Relaxed structures from a DFT study of gaseous PtI2; name: platinum diiodide

They can include metastable forms and fragments. An ion may have rearranged or come apart. Learned potentials proposed many of the starting structures.

The neutral form of PtI2 (2 I and 1 Pt atoms, triplet), relaxed in ωB97X-D3(BJ):
3
pbc="F F F"
Pt 0 0 0
I 2.282 -0.206 0.838
I -2.282 0.206 -0.838

The cation of PtI2 (2 I and 1 Pt atoms, charge +1, doublet), relaxed in ωB97X-D3(BJ):
3
pbc="F F F"
Pt -0.184 0.788 0.782
I 1.702 -0.546 0.187
I -1.518 -0.242 -0.969

The anion of PtI2 (2 I and 1 Pt atoms, charge -1, doublet), relaxed in ωB97X-D3(BJ):
3
pbc="F F F"
Pt 0.003 0.011 0.001
I -2.314 0.478 0.918
I 2.312 -0.489 -0.919
